Relaxed surfaces of GaSb (F-43m)

Miller indices refer to the conventional cell with roughly a = 6.0 Å. A slab's termination, or an adsorbate's site, needn't be the most stable one. Unless it was free, the lattice is the bulk crystal's, which may come from another functional.

A (110) slab (7 Ga and 7 Sb atoms), relaxed in r2SCAN+rVV10:
14
Lattice="4.2765 0 0 0 6.0479 0 0 0 27.1096" pbc="T T F"
Sb 2.138 1.647 6.754
Ga 0 0.356 7.529
Ga 2.138 2.889 9.12
Sb 0 4.432 9.24
Sb 2.138 1.441 11.358
Ga 0 5.957 11.404
Ga 2.138 2.92 13.555
Sb 0 4.446 13.555
Ga 0 5.957 15.705
Sb 2.138 1.441 15.752
Sb 0 4.432 17.87
Ga 2.138 2.889 17.99
Ga 0 0.356 19.581
Sb 2.138 1.647 20.355

A (100) slab (10 Ga and 10 Sb atoms), relaxed in r2SCAN+rVV10:
20
Lattice="6.0479 0 0 0 6.0479 0 0 0 29.3998" pbc="T T F"
Ga 0 0 8.32
Sb 1.766 1.762 8.41
Sb 4.282 4.285 8.41
Ga 3.024 0 10.061
Ga 0 3.024 10.053
Sb 4.55 1.503 11.623
Sb 1.498 4.545 11.623
Ga 3.024 3.024 13.141
Ga 0 0 13.177
Sb 1.525 1.512 14.7
Sb 4.523 4.536 14.7
Ga 0 3.024 16.223
Ga 3.024 0 16.259
Sb 4.55 1.521 17.777
Sb 1.498 4.526 17.777
Ga 0 0 19.347
Ga 3.024 3.024 19.339
Sb 1.766 1.261 20.99
Sb 4.282 4.786 20.99
Ga 0 3.024 21.079

A (110) slab (10 Ga and 10 Sb atoms), relaxed in r2SCAN+rVV10 with the first 4 atoms held:
20
Lattice="4.2765 0 0 0 6.0479 0 0 0 33.5244" pbc="T T F"
Ga 0 0 15.693
Sb 2.138 1.512 15.693
Ga 2.138 3.024 17.831
Sb 0 4.536 17.831
Sb 2.138 1.725 6.719
Ga 0 0.438 7.5
Ga 2.138 2.97 9.083
Sb 0 4.513 9.213
Sb 2.138 1.522 11.318
Ga 0 6.036 11.381
Ga 2.138 3.004 13.508
Sb 0 4.532 13.538
Sb 2.138 1.508 19.986
Ga 0 6.028 20.016
Ga 2.138 3.012 22.143
Sb 0 4.546 22.206
Sb 2.138 1.489 24.311
Ga 0 5.994 24.442
Ga 2.138 3.462 26.024
Sb 0 4.749 26.806
